Relaxed crystal structures

Sr2Ga2O5 (Ima2), relaxed in HSE06:
{"group": "Ima2", "cell": {"a": 15.41, "b": 5.65, "c": 5.477}, "sites": [["Sr", "8c", 0.1093, 0.0183, 0.498], ["Ga", "4a", 0, 0, 0.0029], ["Ga", "4b", 0.25, 0.9273, 0.9641], ["O", "8c", 0.9924, 0.2527, 0.2513], ["O", "8c", 0.1416, 0.0506, 0.0205], ["O", "4b", 0.25, 0.8626, 0.6281]]}

Ca2In2O5 (Cmcm), relaxed in HSE06:
{"group": "Cmcm", "cell": {"a": 3.181, "b": 10.815, "c": 13.636}, "sites": [["Ca", "4a", 0, 0, 0], ["Ca", "4c", 0, 0.51, 0.25], ["In", "8f", 0, 0.2622, 0.1152], ["O", "4c", 0, 0.1637, 0.25], ["O", "8f", 0, 0.3518, 0.5488], ["O", "8f", 0, 0.1055, 0.6442]]}

Zn2Ga2O5 (Cmcm), relaxed in HSE06:
{"group": "Cmcm", "cell": {"a": 3.138, "b": 19.583, "c": 14.132}, "sites": [["Zn", "4c", 0, 0.8918, 0.25], ["Zn", "4c", 0, 0.6602, 0.25], ["Zn", "8f", 0, 0.2825, 0.1268], ["Ga", "8f", 0, 0.5102, 0.1397], ["Ga", "8f", 0, 0.1342, 0.0423], ["O", "4c", 0, 0.3342, 0.25], ["O", "4c", 0, 0.5597, 0.25], ["O", "8f", 0, 0.9605, 0.1404], ["O", "8f", 0, 0.1834, 0.1547], ["O", "8f", 0, 0.5795, 0.0484], ["O", "8f", 0, 0.8121, 0.0598]]}

Mg2In2O5 (Cmcm), relaxed in HSE06:
{"group": "Cmcm", "cell": {"a": 3.014, "b": 10.11, "c": 12.974}, "sites": [["In", "4a", 0, 0, 0], ["In", "4c", 0, 0.5108, 0.25], ["Mg", "8f", 0, 0.2599, 0.1123], ["O", "4c", 0, 0.159, 0.25], ["O", "8f", 0, 0.357, 0.5448], ["O", "8f", 0, 0.0961, 0.647]]}

Ca2Ga2O5 (Pnma), relaxed in HSE06:
{"group": "Pnma", "cell": {"a": 5.368, "b": 14.584, "c": 5.568}, "sites": [["Ca", "8d", 0.4811, 0.1076, 0.0265], ["Ga", "4a", 0, 0, 0], ["Ga", "4c", 0.9501, 0.25, 0.9306], ["O", "8d", 0.2605, 0.9846, 0.2371], ["O", "8d", 0.0287, 0.1413, 0.0719], ["O", "4c", 0.6022, 0.25, 0.874]]}

Ca2Ga2O5 (Pbcm), relaxed in HSE06:
{"group": "Pbcm", "cell": {"a": 5.364, "b": 11.154, "c": 14.589}, "sites": [["Ca", "8e", 0.4847, 0.014, 0.1069], ["Ca", "8e", 0.9848, 0.7355, 0.1069], ["Ga", "4a", 0, 0, 0], ["Ga", "4c", 0.5043, 0.25, 0], ["Ga", "4d", 0.9496, 0.9638, 0.25], ["Ga", "4d", 0.4483, 0.7861, 0.25], ["O", "4d", 0.5999, 0.9381, 0.25], ["O", "4d", 0.0985, 0.8115, 0.25], ["O", "8e", 0.0257, 0.034, 0.1411], ["O", "8e", 0.5184, 0.7156, 0.1408], ["O", "8e", 0.2539, 0.1236, 0.984], ["O", "8e", 0.7541, 0.1263, 0.9887]]}
